Relaxed crystal structures

AlBO3 (P6322), relaxed in HSE06:
{"group": "P6_322", "cell": {"a": 4.435, "c": 4.724}, "sites": [["Al", "2c", "1/3", "2/3", 0.25], ["B", "2a", 0, 0, 0], ["O", "6g", 0.3093, 0, 0]]}

MgAl2SiO6 (R3), relaxed in HSE06:
{"group": "R3", "cell": {"a": 4.764, "c": 12.979}, "sites": [["Mg", "3a", 0, 0, 0.139], ["Si", "3a", 0, 0, 0.348], ["Al", "3a", 0, 0, 0.6517], ["Al", "3a", 0, 0, 0.8556], ["O", "9b", 0.3097, 0.0108, 0.2584], ["O", "9b", 0.7229, 0.0484, 0.7491]]}
